Relaxed structures from a DFT study of the aqueous equilibrium [Cu(NH3)2(H2O)4]²⁺ ⇌ [Cu(NH3)2(OH)(H2O)2]⁺ + H2O + H⁺

They can include metastable forms and fragments. Learned potentials proposed many of the starting structures.

A dissolved species (1 Cu, 14 H, 2 N and 4 O atoms, charge +2, doublet), relaxed in B3LYP-D4 in a continuum of water:
21
pbc="F F F"
Cu 0 -0.002 0
N -0.38 0.038 1.951
H -1.383 0.132 2.131
H 0.088 0.821 2.417
H -0.064 -0.819 2.413
N 0.38 -0.052 -1.951
H 1.355 -0.307 -2.132
H -0.21 -0.73 -2.441
H 0.217 0.859 -2.389
O -0.197 -2.256 0.065
O 2.171 -0.189 0.397
O 0.192 2.258 -0.065
O -2.166 0.231 -0.401
H 0.196 2.693 0.803
H -2.348 1.003 -0.961
H 2.5 0.536 0.953
H -1.01 -2.554 0.503
H 2.377 -0.996 0.895
H -2.523 -0.524 -0.898
H 1.015 2.55 -0.489
H -0.21 -2.695 -0.801

A dissolved species (1 Cu, 12 H, 2 N and 3 O atoms, charge +2, doublet), relaxed in B3LYP-D4 in a continuum of water:
18
pbc="F F F"
Cu 0.081 -0.049 0.101
N 1.199 -1.081 -1.179
H 1.808 -1.751 -0.7
H 1.803 -0.461 -1.726
H 0.628 -1.612 -1.843
N -0.993 0.935 1.453
H -0.806 0.604 2.404
H -0.792 1.939 1.436
H -1.998 0.826 1.287
O 1.785 1.071 0.614
O -1.25 -1.669 0.262
O -0.78 1.19 -1.541
H 1.718 1.615 1.417
H 2.602 0.556 0.724
H -1.605 -1.833 1.152
H -0.919 -2.531 -0.042
H -1.696 1.477 -1.399
H -0.783 0.775 -2.419

A dissolved species (1 Cu, 10 H, 2 N and 2 O atoms, charge +2, doublet), relaxed in B3LYP-D4 in a continuum of water:
15
pbc="F F F"
Cu -0.12 -0.136 0.032
N 1.092 0.885 1.246
H 1.179 0.469 2.178
H 2.035 0.94 0.845
H 0.761 1.848 1.371
N -0.121 1.362 -1.29
H 0.833 1.65 -1.531
H -0.594 2.181 -0.894
H -0.601 1.125 -2.163
O -1.508 -1.101 -1.07
O -0.142 -1.705 1.297
H -1.764 -2.004 -0.814
H 0.599 -1.801 1.92
H -1.374 -1.127 -2.033
H -0.275 -2.586 0.906

A dissolved species (1 Cu, 14 H, 2 N and 4 O atoms, charge +2, doublet), relaxed in B3LYP-D4 in a continuum of water:
21
pbc="F F F"
Cu -0.022 0.004 -0.098
N -0.459 0.059 1.842
H -0.329 0.998 2.229
H 0.133 -0.576 2.384
H -1.431 -0.209 2.015
N 0.405 -0.091 -2.036
H 1.248 -0.641 -2.223
H -0.36 -0.509 -2.573
H 0.564 0.847 -2.413
O -0.429 -2.207 -0.09
O 2.148 -0.174 0.327
O 0.296 2.259 -0.17
O -2.13 0.44 -0.64
H -0.294 2.751 0.422
H -2.706 -0.318 -0.45
H 2.414 0.176 1.193
H -0.186 -2.66 0.734
H 2.435 -1.102 0.336
H -2.505 1.17 -0.121
H 1.191 2.498 0.12
H 0.015 -2.715 -0.788

A dissolved species with 12 outer waters (1 Cu, 38 H, 2 N and 16 O atoms, charge +2, doublet), relaxed in B3LYP-D4 in a continuum of water:
57
pbc="F F F"
Cu 0.101 0.283 -0.035
N -0.148 0.586 1.93
H -0.283 1.576 2.141
H 0.658 0.268 2.472
H -0.971 0.083 2.275
N 0.277 0.025 -2.013
H 1.254 0.09 -2.309
H -0.08 -0.872 -2.348
H -0.238 0.762 -2.498
O 0.262 -1.769 0.308
O 2.52 0.521 0.227
O 0.03 2.352 -0.438
O -2.301 0.271 -0.274
H -0.881 2.718 -0.325
H -2.571 -0.306 -1.02
H 2.845 0.109 1.059
H 0.702 -1.987 1.178
H 2.919 0.008 -0.516
H -2.566 1.195 -0.477
H 0.643 2.837 0.159
H 0.773 -2.252 -0.392
O 2.191 3.053 1.092
H 2.81 3.74 0.803
H 2.497 2.21 0.672
O 2.451 2.135 3.684
H 2.313 2.562 2.804
H 1.578 2.133 4.104
O 1.429 -2.354 2.634
H 0.807 -2.32 3.376
H 2.075 -1.623 2.797
O -0.625 -3.011 -3.367
H -1.421 -2.621 -2.927
H -0.536 -2.534 -4.207
O -3.355 4.451 -2.617
H -2.593 4.794 -3.11
H -3.846 3.921 -3.265
O 1.526 -3.025 -1.722
H 1.809 -3.94 -1.574
H 0.779 -3.067 -2.375
O -2.197 -3.06 0.439
H -1.286 -2.687 0.404
H -2.643 -2.466 1.082
O -2.73 -1.917 -1.964
H -2.647 -2.416 -1.106
H -3.61 -2.132 -2.307
O -2.608 3.006 -0.424
H -2.889 3.535 -1.212
H -3.053 3.405 0.339
O 3.214 -0.311 2.784
H 4.122 -0.494 3.067
H 2.961 0.553 3.205
O -3.024 -0.913 2.052
H -3.926 -0.718 2.345
H -2.893 -0.39 1.222
O 3.341 -0.957 -1.928
H 2.78 -1.768 -1.907
H 4.254 -1.272 -2.002

A dissolved species (1 Cu, 11 H, 2 N and 3 O atoms, charge +1, doublet), relaxed in B3LYP-D4 in a continuum of water:
17
pbc="F F F"
Cu -0.24 0.038 -0.337
N 1.062 1.413 0.39
H 0.657 1.95 1.161
H 1.92 0.982 0.744
H 1.344 2.088 -0.327
N 1.278 -1.072 -1.144
H 1.612 -0.659 -2.019
H 2.081 -1.133 -0.513
H 0.982 -2.028 -1.355
O -1.64 -0.97 -1.151
O -1.811 1.325 0.28
O -0.207 -1.076 1.791
H -0.592 -0.526 2.491
H -1.307 -1.761 -1.597
H -1.722 2.258 0.021
H -2.615 1.01 -0.166
H -0.804 -1.839 1.732

A dissolved species (1 Cu, 9 H, 2 N and 2 O atoms, charge +1, doublet), relaxed in B3LYP-D4 in a continuum of water:
14
pbc="F F F"
Cu 0.306 -0.24 0.032
N -0.575 1.522 0.462
H -0.02 2.101 1.098
H -0.747 2.082 -0.379
H -1.486 1.376 0.91
N -0.999 -0.564 -1.49
H -1.961 -0.611 -1.139
H -0.964 0.201 -2.171
H -0.817 -1.434 -1.997
O 1.293 -1.83 -0.21
O 1.634 0.105 1.606
H 0.978 -2.354 -0.96
H 1.245 0.368 2.458
H 2.112 -0.723 1.78

A dissolved species (1 Cu, 7 H, 2 N and 1 O atoms, charge +1, doublet), relaxed in B3LYP-D4 in a continuum of water:
11
pbc="F F F"
Cu 0.322 0.566 -0.412
N -0.126 -0.023 1.441
H -1.107 -0.311 1.512
H 0.032 0.724 2.123
H 0.452 -0.824 1.713
N -0.17 -1.083 -1.363
H 0.37 -1.887 -1.027
H -1.16 -1.312 -1.226
H -0.014 -1.016 -2.374
O 1.024 2.241 -0.312
H 0.377 2.924 -0.075

A dissolved species (1 Cu, 9 H, 2 N and 2 O atoms, charge +1, doublet), relaxed in B3LYP-D4 in a continuum of water:
14
pbc="F F F"
Cu -0.174 0.116 -0.3
N 0.256 0.418 1.644
H 1.27 0.474 1.789
H -0.147 1.284 2.014
H -0.083 -0.347 2.235
N 0.431 -1.821 -0.238
H -0.356 -2.445 -0.442
H 0.824 -2.111 0.661
H 1.143 -1.995 -0.954
O -0.672 0.046 -2.121
O -0.806 2.103 -0.409
H -0.561 -0.837 -2.501
H -0.909 2.337 -1.347
H -0.216 2.777 -0.032

A dissolved species with 12 outer waters (1 Cu, 35 H, 2 N and 15 O atoms, charge +1, doublet), relaxed in B3LYP-D4 in a continuum of water:
53
pbc="F F F"
Cu 1.015 0.092 -0.321
N 2.012 0.897 1.252
H 1.495 0.704 2.113
H 2.959 0.53 1.379
H 2.062 1.921 1.153
N 2.598 -1.013 -0.938
H 3.029 -0.626 -1.781
H 3.326 -1.088 -0.218
H 2.266 -1.963 -1.161
O 0.109 -0.17 -2.04
O -0.565 1.295 0.295
O 0.194 -1.664 1.085
H -0.348 -1.193 1.754
H 0.642 -0.741 -2.611
H -0.417 2.219 -0.035
H -1.468 1.055 -0.052
H -0.413 -2.261 0.587
O -3.091 0.783 -0.481
H -3.458 0.401 0.353
H -2.954 0.028 -1.104
O -0.345 3.718 -0.916
H -1.329 3.794 -0.922
H -0.12 3.269 -1.772
O 1.364 -3.726 -1.49
H 1.759 -4.378 -0.892
H 0.437 -3.632 -1.176
O -3.853 -0.146 1.998
H -4.088 -1.085 2.039
H -2.94 -0.093 2.367
O 4.343 -1.142 1.577
H 5.202 -1.59 1.549
H 3.691 -1.84 1.835
O 2.36 -2.953 2.095
H 1.541 -2.502 1.764
H 2.185 -3.147 3.027
O 0.263 2.249 -3.127
H 0.178 1.319 -2.753
H -0.41 2.312 -3.82
O 1.871 3.895 0.769
H 1.051 3.92 0.228
H 1.661 4.409 1.563
O -3.1 3.505 -1.017
H -3.635 3.945 -0.34
H -3.179 2.541 -0.824
O -2.235 -1.245 -2.064
H -2.518 -1.376 -2.981
H -1.31 -0.811 -2.105
O -1.2 0.148 2.703
H -0.872 0.498 3.545
H -0.915 0.784 2.007
O -1.243 -3.267 -0.586
H -1.728 -2.625 -1.169
H -1.88 -3.954 -0.339

A dissolved species with 12 outer waters (1 Cu, 33 H, 2 N and 14 O atoms, charge +1, doublet), relaxed in B3LYP-D4 in a continuum of water:
50
pbc="F F F"
Cu -0.083 0.417 -0.23
N 0.066 2.43 -0.371
H 1.045 2.709 -0.455
H -0.429 2.822 -1.174
H -0.31 2.877 0.476
N -1.52 0.321 -1.656
H -2.41 0.746 -1.36
H -1.191 0.817 -2.49
H -1.692 -0.653 -1.919
O -0.453 -1.388 0.418
O 1.417 0.541 1.261
H -0.828 -1.938 -0.295
H 0.998 0.832 2.113
H 1.71 -0.387 1.433
O -0.022 1.107 3.466
H -0.695 0.4 3.286
H 0.313 0.955 4.362
O -1.821 -0.69 2.528
H -1.355 -1.058 1.709
H -2.187 -1.446 3.01
O 1.593 0.081 -1.88
H 2.436 0.378 -1.472
H 1.688 -0.872 -2.117
O -3.299 1.584 1.92
H -2.61 2.273 2.051
H -2.838 0.739 2.128
O 1.573 -2.587 -2.508
H 1.941 -2.857 -3.363
H 2.101 -3.073 -1.818
O 3.549 1.317 -0.346
H 2.901 1.163 0.376
H 4.36 0.871 -0.056
O 2.958 -3.72 -0.486
H 2.728 -4.647 -0.322
H 2.55 -3.214 0.265
O -1.122 3.311 2.274
H -1.194 4.114 2.811
H -0.665 2.646 2.841
O 0.415 1.745 -3.708
H 0.92 1.132 -3.122
H 0.598 1.44 -4.608
O -1.145 -2.741 -2.039
H -0.186 -2.778 -2.269
H -1.455 -3.658 -2.083
O -3.98 1.73 -0.705
H -3.773 1.657 0.263
H -4.838 1.294 -0.812
O 1.771 -2.174 1.398
H 1.629 -2.576 2.267
H 0.84 -1.991 1.009

A dissolved species with 12 outer waters (1 Cu, 37 H, 2 N and 16 O atoms, charge +1, doublet), relaxed in B3LYP-D4 in a continuum of water:
56
pbc="F F F"
Cu -0.313 0.618 0.35
N 0.231 2.002 1.719
H 0.972 2.58 1.304
H -0.558 2.611 1.943
H 0.588 1.619 2.595
N 1.07 -0.722 0.994
H 1.359 -0.545 1.959
H 1.906 -0.687 0.403
H 0.707 -1.679 0.947
O -0.741 -0.402 -1.255
O -1.998 -0.182 1.853
O -1.494 2.172 -0.472
O 2.229 1.684 -2.215
H -0.162 -1.171 -1.405
H -1.53 -0.223 2.722
H -2.226 -1.11 1.625
H -1.325 2.148 -1.441
H -2.433 1.879 -0.342
H 2.452 0.746 -2.012
H 1.301 1.67 -2.548
O -3.886 1.056 0.21
H -3.391 0.716 0.986
H -3.835 0.301 -0.421
O 2.139 0.158 3.873
H 2.708 0.616 3.203
H 2.673 -0.581 4.199
O 2.937 -0.895 -1.476
H 2.286 -1.618 -1.64
H 3.786 -1.226 -1.804
O -0.44 1.563 -2.94
H -0.555 0.702 -2.428
H -0.818 1.422 -3.836
O -3.2 -1.156 -1.324
H -3.44 -1.459 -2.211
H -2.218 -0.867 -1.363
O -0.578 -0.333 4.202
H 0.378 -0.136 4.073
H -0.872 0.287 4.886
O 3.697 1.324 1.961
H 4.455 1.809 2.319
H 3.294 1.935 1.294
O 2.536 2.992 0.118
H 2.413 2.539 -0.762
H 3.056 3.788 -0.067
O -0.103 -3.568 0.644
H -0.012 -4.476 0.968
H -1.065 -3.348 0.714
O -2.674 -2.683 0.826
H -2.989 -2.258 -0.015
H -3.411 -3.218 1.156
O 0.928 -2.734 -1.717
H 0.569 -3.168 -0.903
H 0.729 -3.327 -2.456
O -1.496 1.243 -5.516
H -1.173 0.442 -5.958
H -2.462 1.146 -5.518

A dissolved species (1 Cu, 14 H, 2 N and 4 O atoms, charge +2, doublet), relaxed in B3LYP-D4 in a continuum of water:
21
pbc="F F F"
Cu 0.039 -0.008 -0.019
N -0.195 -1.982 -0.032
H -0.919 -2.288 0.624
H -0.456 -2.331 -0.958
H 0.675 -2.451 0.236
N 0.248 1.97 -0.009
H 0.869 2.283 0.743
H -0.646 2.453 0.115
H 0.651 2.296 -0.891
O -1.918 0.266 -1.028
O 2.079 -0.292 0.848
O 1.074 -0.07 -2.027
O -0.795 0.021 2.071
H -2.421 -0.548 -1.196
H -2.525 0.833 -0.525
H 2.715 0.39 0.578
H 2.06 -0.244 1.817
H 1.56 -0.895 -2.189
H 0.432 -0.017 -2.754
H -1.718 -0.279 2.098
H -0.808 0.894 2.497

A dissolved species (1 Cu, 12 H, 2 N and 3 O atoms, charge +2, doublet), relaxed in B3LYP-D4 in a continuum of water:
18
pbc="F F F"
Cu -0.141 0.221 -0.099
N 0.35 -0.75 -1.788
H 1.199 -1.31 -1.666
H -0.393 -1.385 -2.091
H 0.527 -0.096 -2.557
N 1.759 0.764 0.253
H 2.032 1.561 -0.329
H 1.889 1.04 1.231
H 2.418 0.005 0.057
O -0.214 -1.499 1.386
O -2.129 -0.033 -0.532
O -0.837 1.48 1.38
H 0.615 -1.999 1.459
H -0.886 -2.164 1.17
H -2.394 0.048 -1.464
H -2.685 0.599 -0.044
H -0.645 1.14 2.271
H -0.463 2.377 1.362

A dissolved species (1 Cu, 10 H, 2 N and 2 O atoms, charge +2, doublet), relaxed in B3LYP-D4 in a continuum of water:
15
pbc="F F F"
Cu -0.024 0.007 -0.181
N 0.847 1.233 1.132
H 0.726 2.223 0.898
H 0.479 1.096 2.079
H 1.855 1.049 1.169
N 0.215 -1.553 1.042
H 0.039 -2.452 0.583
H -0.426 -1.486 1.84
H 1.168 -1.584 1.42
O 0.003 1.469 -1.571
O -1.031 -1.129 -1.507
H -0.18 2.379 -1.278
H -1.685 -0.673 -2.065
H -0.509 1.346 -2.388
H -1.478 -1.926 -1.175

A dissolved species (1 Cu, 14 H, 2 N and 4 O atoms, charge +2, doublet), relaxed in B3LYP-D4 in a continuum of water:
21
pbc="F F F"
Cu 0.002 0.015 -0.021
N -0.973 -0.28 1.686
H -1.093 0.593 2.207
H -0.471 -0.93 2.296
H -1.907 -0.668 1.528
N 0.948 0.299 -1.747
H 1.638 1.051 -1.666
H 1.446 -0.538 -2.059
H 0.295 0.563 -2.49
O -1.653 1.312 -0.767
O -0.974 -1.819 -0.865
O 1.042 1.844 0.794
O 1.726 -1.154 0.791
H -2.439 0.788 -0.988
H 2.585 -0.779 0.537
H -0.487 -2.246 -1.588
H 0.637 2.669 0.479
H -1.123 -2.527 -0.217
H -1.959 1.945 -0.097
H 1.028 1.916 1.762
H 1.734 -2.054 0.427

A dissolved species (1 Cu, 14 H, 2 N and 4 O atoms, charge +2, doublet), relaxed in B3LYP-D4 in a continuum of water:
21
pbc="F F F"
Cu -0.015 0.032 -0.012
N -0.962 -0.252 1.712
H -1.032 0.616 2.25
H -0.467 -0.931 2.296
H -1.914 -0.602 1.577
N 0.889 0.321 -1.76
H 1.28 1.265 -1.813
H 1.66 -0.336 -1.905
H 0.245 0.213 -2.548
O -1.618 1.396 -0.716
O -0.97 -1.821 -0.841
O 1.104 1.82 0.812
O 1.708 -1.159 0.779
H -2.088 1.035 -1.486
H 2.566 -0.768 0.546
H -0.416 -2.31 -1.471
H 0.605 2.639 0.659
H -1.223 -2.48 -0.175
H -2.314 1.58 -0.065
H 1.234 1.788 1.773
H 1.727 -2.046 0.386

A dissolved species (1 Cu, 14 H, 2 N and 4 O atoms, charge +2, doublet), relaxed in B3LYP-D4 in a continuum of water:
21
pbc="F F F"
Cu 0.001 0.006 -0.024
N -0.974 -0.293 1.683
H -1.095 0.578 2.207
H -0.471 -0.946 2.29
H -1.908 -0.681 1.524
N 0.951 0.294 -1.748
H 1.653 1.034 -1.661
H 1.437 -0.548 -2.069
H 0.301 0.575 -2.487
O -1.663 1.287 -0.773
O -0.987 -1.824 -0.864
O 1.033 1.84 0.792
O 1.717 -1.169 0.787
H -2.513 0.816 -0.759
H 2.578 -0.788 0.547
H -0.54 -2.225 -1.627
H 0.657 2.664 0.441
H -1.085 -2.55 -0.227
H -1.801 2.059 -0.201
H 0.979 1.936 1.756
H 1.731 -2.065 0.413

A dissolved species with 12 outer waters (1 Cu, 38 H, 2 N and 16 O atoms, charge +2, doublet), relaxed in B3LYP-D4 in a continuum of water:
57
pbc="F F F"
Cu -0.666 0.433 0.241
N -1.823 0.167 1.854
H -2.742 0.609 1.733
H -1.394 0.567 2.691
H -1.985 -0.828 2.036
N 0.353 0.739 -1.453
H 0.663 1.709 -1.538
H 1.186 0.15 -1.522
H -0.229 0.531 -2.267
O -2.525 1.701 -0.847
O -1.296 -1.394 -0.576
O 0.141 2.229 0.998
O 1.115 -0.586 1.521
H -2.695 1.115 -1.619
H 1.998 -0.474 1.099
H -0.548 -1.865 -1.036
H -0.443 3.006 0.793
H -1.615 -2.014 0.133
H -3.305 1.597 -0.259
H 0.272 2.157 1.974
H 1.015 -1.544 1.723
O 3.01 -1.291 -2.072
H 3.248 -0.781 -1.256
H 3.129 -0.675 -2.81
O 0.772 1.299 3.471
H 1.603 1.613 3.858
H 1.017 0.534 2.894
O 2.753 2.617 0.072
H 2.665 2.842 -0.882
H 1.828 2.54 0.399
O 0.708 -2.671 -1.845
H 0.441 -2.961 -2.73
H 1.533 -2.13 -1.975
O 0.665 -3.252 2.08
H 0.999 -3.831 1.342
H 1.014 -3.63 2.901
O -2.724 -0.333 -2.709
H -2.332 -0.872 -1.986
H -3.604 -0.707 -2.862
O 2.546 3.199 -2.646
H 1.816 3.802 -2.859
H 2.357 2.4 -3.164
O -1.973 -2.886 1.554
H -1.058 -3.134 1.837
H -2.46 -3.718 1.458
O 1.37 -4.681 -0.095
H 2.314 -4.875 -0.196
H 1.17 -4.002 -0.786
O -4.52 1.406 1.054
H -5.271 0.824 0.856
H -4.921 2.237 1.354
O -1.56 4.077 0.045
H -1.146 4.667 -0.604
H -1.951 3.338 -0.479
O 3.47 0.044 0.243
H 3.285 1.024 0.174
H 4.329 -0.04 0.684

A dissolved species with 12 outer waters (1 Cu, 36 H, 2 N and 15 O atoms, charge +2, doublet), relaxed in B3LYP-D4 in a continuum of water:
54
pbc="F F F"
Cu 0.558 0.07 -0.429
N 0.741 -1.193 -1.999
H 1.589 -1.769 -1.95
H -0.063 -1.823 -2.041
H 0.763 -0.672 -2.879
N 2.525 0.004 -0.032
H 2.947 0.793 -0.539
H 2.698 0.143 0.966
H 2.987 -0.863 -0.327
O -0.123 -1.531 1.153
O -1.375 0.34 -1.043
O 0.473 1.642 0.859
H 0.471 -2.314 1.074
H -0.982 -1.842 0.792
H -1.372 0.667 -1.99
H -1.958 0.963 -0.533
H 0.089 1.342 1.724
H -0.06 2.417 0.549
O 3.233 -2.726 -1.128
H 3.882 -3.369 -1.45
H 2.638 -3.227 -0.52
O 0.424 3.269 -2.511
H 1.321 2.98 -2.232
H -0.057 3.471 -1.679
O -2.316 -2.161 -0.44
H -3.268 -2.208 -0.267
H -2.139 -1.258 -0.795
O 3.012 2.453 -1.744
H 3.565 2.327 -2.532
H 3.44 3.179 -1.263
O -0.987 3.693 -0.135
H -1.859 3.247 -0.001
H -1.031 4.537 0.338
O 0.728 0.327 5.455
H 1.684 0.485 5.398
H 0.652 -0.532 5.901
O -1.068 1.254 -3.507
H -0.501 2.023 -3.227
H -1.836 1.646 -3.948
O -3.044 2 0.269
H -3.938 2.054 -0.101
H -3.145 1.725 1.223
O 1.314 -3.787 0.506
H 0.586 -4.076 -0.107
H 1.456 -4.524 1.12
O -0.547 0.4 3.016
H -0.374 -0.436 2.523
H -0.067 0.339 3.876
O -3.112 1.254 2.845
H -3.713 0.517 3.031
H -2.199 0.886 2.973
O -0.759 -4.319 -1.156
H -1.357 -3.552 -0.993
H -0.523 -4.265 -2.095

A dissolved species (1 Cu, 11 H, 2 N and 3 O atoms, charge +1, doublet), relaxed in B3LYP-D4 in a continuum of water:
17
pbc="F F F"
Cu -0.27 0.314 -0.009
N 1.175 -0.057 1.364
H 0.988 0.414 2.254
H 2.093 0.262 1.045
H 1.261 -1.056 1.569
N -1.498 -1.104 0.807
H -2.265 -1.359 0.18
H -1.92 -0.768 1.678
H -0.989 -1.963 1.031
O -1.577 1 -1.218
O 0.841 -1.173 -1.526
O 0.889 1.97 -0.663
H -2.364 0.44 -1.257
H 1.735 -0.858 -1.735
H 0.371 -1.141 -2.374
H 0.291 2.532 -1.184
H 1.241 2.547 0.036

A dissolved species (1 Cu, 11 H, 2 N and 3 O atoms, charge +1, doublet), relaxed in B3LYP-D4 in a continuum of water:
17
pbc="F F F"
Cu -0.245 -0.181 -0.315
N 0.621 -1.238 1.181
H 1.427 -0.75 1.579
H -0.032 -1.412 1.95
H 0.956 -2.152 0.862
N 1.574 0.345 -1.092
H 2.266 0.539 -0.363
H 1.954 -0.406 -1.675
H 1.509 1.179 -1.681
O -1.255 0.534 -1.767
O -2.115 -0.961 0.319
O -0.493 1.678 1.181
H -0.713 1.082 -2.351
H -2.151 -1.923 0.45
H -2.743 -0.776 -0.4
H -0.928 2.392 0.689
H 0.367 2.05 1.433

A dissolved species (1 Cu, 9 H, 2 N and 2 O atoms, charge +1, doublet), relaxed in B3LYP-D4 in a continuum of water:
14
pbc="F F F"
Cu 0.114 -0.132 0.318
N 0.483 1.821 -0.101
H 0.07 2.146 -0.979
H 1.492 1.989 -0.158
H 0.122 2.421 0.647
N -0.921 -0.399 -1.388
H -1.113 -1.382 -1.597
H -0.434 -0.007 -2.199
H -1.828 0.076 -1.332
O -0.405 -2.072 0.882
O 1.082 -0.108 1.94
H -0.303 -2.775 0.218
H 0.158 -2.333 1.63
H 1.482 0.755 2.117

A dissolved species with 12 outer waters (1 Cu, 35 H, 2 N and 15 O atoms, charge +1, doublet), relaxed in B3LYP-D4 in a continuum of water:
53
pbc="F F F"
Cu -0.004 -0.233 0.372
N 1.532 -0.827 1.546
H 1.384 -0.387 2.465
H 2.441 -0.52 1.196
H 1.567 -1.842 1.681
N -1.112 -1.833 0.981
H -1.824 -2.076 0.285
H -1.591 -1.562 1.847
H -0.539 -2.661 1.174
O -1.601 0.604 -0.413
O 0.887 -1.118 -1.598
O 1.013 1.61 0.216
H -2.23 -0.109 -0.626
H 1.593 -0.52 -1.954
H 0.184 -1.136 -2.288
H 0.913 2.077 -0.652
H 0.654 2.213 0.919
O 3.709 1.062 0.11
H 2.795 1.398 0.261
H 4.296 1.806 0.312
O 2.813 0.612 -2.504
H 3.294 0.753 -1.658
H 2.226 1.398 -2.565
O 1.113 -3.874 1.448
H 1.417 -3.884 0.506
H 1.281 -4.765 1.786
O 0.46 0.715 3.962
H 0.384 1.56 3.474
H -0.433 0.317 3.858
O 0.946 2.678 -2.283
H 1.023 3.631 -2.441
H 0.04 2.408 -2.589
O -1.436 1.589 -2.785
H -2.23 2.109 -2.98
H -1.53 1.263 -1.818
O -2.129 -0.246 3.404
H -2.39 0.525 2.841
H -2.77 -0.265 4.13
O -2.486 1.854 1.675
H -2.211 1.392 0.808
H -3.316 2.319 1.499
O -2.994 -1.813 -1.423
H -3.915 -1.784 -1.722
H -2.453 -1.629 -2.225
O -0.093 2.944 2.269
H -0.063 3.904 2.392
H -1.043 2.709 2.098
O 1.824 -3.634 -1.181
H 1.516 -2.708 -1.365
H 2.78 -3.617 -1.336
O -1.214 -1.042 -3.396
H -1.14 -1.304 -4.326
H -1.34 -0.059 -3.388

A dissolved species with 12 outer waters (1 Cu, 37 H, 2 N and 16 O atoms, charge +1, doublet), relaxed in B3LYP-D4 in a continuum of water:
56
pbc="F F F"
Cu -0.018 0.284 1.029
N 0.881 1.757 2.1
H 1.757 1.442 2.522
H 1.099 2.574 1.525
H 0.28 2.082 2.862
N 0.553 -1.095 2.421
H 1.538 -1.331 2.257
H 0.026 -1.969 2.34
H 0.466 -0.757 3.382
O -1.097 -1.006 0.06
O -3.208 0.824 2.596
O -0.797 1.768 -0.187
O 1.98 0.071 -0.341
H -1.021 -1.893 0.459
H -2.847 1.709 2.39
H -3.401 0.438 1.715
H -0.156 2.469 -0.51
H -1.372 1.515 -0.95
H 2.471 -0.666 0.095
H 1.555 -0.342 -1.128
O 0.848 3.738 -0.844
H 0.673 4.293 -0.048
H 1.756 3.37 -0.722
O 3.047 -2.148 0.881
H 3.984 -2.355 0.746
H 2.55 -2.759 0.28
O -0.539 -3.651 1.132
H -1.203 -4.328 0.934
H 0.15 -3.744 0.428
O 0.032 5.118 1.441
H 0.616 5.028 2.209
H -0.733 4.526 1.632
O -3.553 -0.257 -0.011
H -2.601 -0.629 0.034
H -4.14 -1.021 -0.104
O 1.418 -3.563 -0.786
H 1.086 -2.878 -1.413
H 1.699 -4.336 -1.33
O -2.099 3.322 1.662
H -2.868 3.768 1.278
H -1.724 2.773 0.93
O 0.395 -1.354 -2.073
H -0.093 -1.067 -2.876
H -0.253 -1.218 -1.312
O -2.589 1.091 -2.142
H -3.132 1.841 -2.428
H -3.132 0.599 -1.472
O 3.263 2.445 -0.579
H 2.854 1.546 -0.487
H 3.703 2.61 0.269
O -1.227 -0.314 -4.092
H -1.797 0.166 -3.445
H -1.814 -0.955 -4.519
O 2.232 -5.787 -2.212
H 2.968 -5.601 -2.816
H 1.535 -6.145 -2.784
